Relaxed structures: R-3 MnTiO3(01-12) on F-43m AlP(110)

3 cells of MnTiO3(01-12) on 4 of AlP(110), with [01-1-1] along [001]; the film is strained by +0.8% and −1.8% in the plane and +0.7% along its normal. The learned potential PET-MAD placed the film on the substrate, for up to three pairs of terminations. DFT then relaxed up to 6 Å on each side of the interface, with the rest of the substrate held and the rest of the film rigid, and the same atoms of each slab alone.

The strained slab of R-3 MnTiO3(01-12) alone (30 Mn, 90 O and 30 Ti atoms), relaxed in r2SCAN+rVV10:
150
Lattice="0 5.4636 0 -15.4534 0 0 0 0 30.24" pbc="T T F"
O -10.477 0.008 6.42
O -5.326 0.008 6.421
O -0.175 0.008 6.42
O -11.436 2.652 6.591
O -6.285 2.652 6.591
O -1.134 2.651 6.591
Mn -12.219 4.568 6.816
Mn -7.068 4.569 6.816
Mn -1.916 4.568 6.816
Ti -15.138 1.652 7.005
Ti -9.987 1.652 7.005
Ti -4.836 1.652 7.005
O -13.879 3.17 7.419
O -8.728 3.17 7.419
O -3.577 3.17 7.419
O -13.337 0.646 7.615
O -8.186 0.646 7.615
O -3.035 0.646 7.615
Ti -12.472 2.133 8.309
Ti -7.321 2.133 8.309
Ti -2.169 2.133 8.309
Mn -14.902 4.663 8.367
Mn -9.751 4.663 8.367
Mn -4.599 4.663 8.367
O -10.69 1.384 8.711
O -5.539 1.384 8.711
O -0.388 1.384 8.711
O -11.676 4.037 8.855
O -6.525 4.037 8.855
O -1.374 4.037 8.855
O -13.087 2.232 10.081
O -7.936 2.232 10.081
O -2.785 2.232 10.081
O -14.078 4.899 10.274
O -8.926 4.899 10.274
O -3.775 4.899 10.274
Mn -14.941 1.439 10.565
Mn -9.79 1.44 10.565
Mn -4.639 1.439 10.565
Ti -12.381 4.13 10.57
Ti -7.23 4.13 10.57
Ti -2.079 4.13 10.57
O -11.36 0.068 11.298
O -6.209 0.068 11.298
O -1.058 0.068 11.298
O -10.823 3.008 11.405
O -5.672 3.008 11.405
O -0.521 3.008 11.405
Ti -14.963 4.416 12.108
Ti -9.812 4.416 12.108
Ti -4.66 4.416 12.108
Mn -12.387 1.629 12.157
Mn -7.236 1.629 12.157
Mn -2.085 1.629 12.157
O -13.254 3.633 12.383
O -8.102 3.633 12.383
O -2.951 3.633 12.383
O -14.243 0.834 12.591
O -9.092 0.834 12.591
O -3.941 0.834 12.591
O -10.54 4.54 13.846
O -5.389 4.54 13.846
O -0.238 4.54 13.846
O -11.534 1.743 14.054
O -6.383 1.743 14.054
O -1.232 1.743 14.054
Ti -14.975 0.96 14.329
Ti -9.824 0.96 14.329
Ti -4.673 0.96 14.329
Mn -12.399 3.749 14.281
Mn -7.248 3.749 14.281
Mn -2.096 3.749 14.281
O -13.956 2.372 15.047
O -8.805 2.372 15.047
O -3.654 2.372 15.047
O -13.407 5.313 15.168
O -8.256 5.313 15.168
O -3.105 5.313 15.168
Ti -12.387 1.261 15.886
Ti -7.236 1.261 15.886
Ti -2.085 1.261 15.886
Mn -14.963 3.937 15.935
Mn -9.812 3.937 15.935
Mn -4.661 3.937 15.935
O -10.678 0.477 16.161
O -5.527 0.477 16.161
O -0.376 0.477 16.161
O -11.668 3.142 16.369
O -6.517 3.142 16.369
O -1.365 3.142 16.369
O -13.115 1.385 17.624
O -7.964 1.385 17.624
O -2.813 1.385 17.624
O -14.11 4.051 17.832
O -8.958 4.051 17.832
O -3.807 4.051 17.832
Mn -14.974 0.593 18.059
Mn -9.823 0.593 18.059
Mn -4.672 0.593 18.059
Ti -12.399 3.268 18.107
Ti -7.248 3.268 18.107
Ti -2.097 3.268 18.107
O -11.381 4.68 18.825
O -6.23 4.68 18.825
O -1.079 4.68 18.825
O -10.832 2.157 18.945
O -5.681 2.157 18.945
O -0.529 2.157 18.945
Mn -12.397 0.818 19.603
Mn -7.246 0.818 19.603
Mn -2.095 0.818 19.603
Ti -14.971 3.553 19.633
Ti -9.82 3.553 19.633
Ti -4.669 3.553 19.633
O -13.264 2.777 19.927
O -8.113 2.777 19.927
O -2.962 2.777 19.927
O -14.241 0.027 20.062
O -9.089 0.027 20.062
O -3.938 0.027 20.062
O -10.533 3.67 21.324
O -5.382 3.67 21.324
O -0.231 3.67 21.324
O -11.515 0.863 21.42
O -6.364 0.863 21.42
O -1.213 0.863 21.42
Ti -14.847 0.134 21.823
Ti -9.696 0.134 21.823
Ti -4.545 0.134 21.823
Mn -12.442 3.001 21.797
Mn -7.291 3.001 21.797
Mn -2.139 3.001 21.797
O -13.99 1.611 22.544
O -8.839 1.611 22.544
O -3.688 1.611 22.544
O -13.479 4.509 22.679
O -8.327 4.509 22.679
O -3.176 4.509 22.679
Ti -12.179 0.597 23.126
Ti -7.028 0.597 23.126
Ti -1.877 0.597 23.126
Mn -15.103 3.179 23.23
Mn -9.951 3.179 23.23
Mn -4.8 3.179 23.23
O -10.753 5.05 23.539
O -5.602 5.05 23.539
O -0.451 5.05 23.539
O -11.65 2.234 23.645
O -6.499 2.234 23.645
O -1.348 2.234 23.645
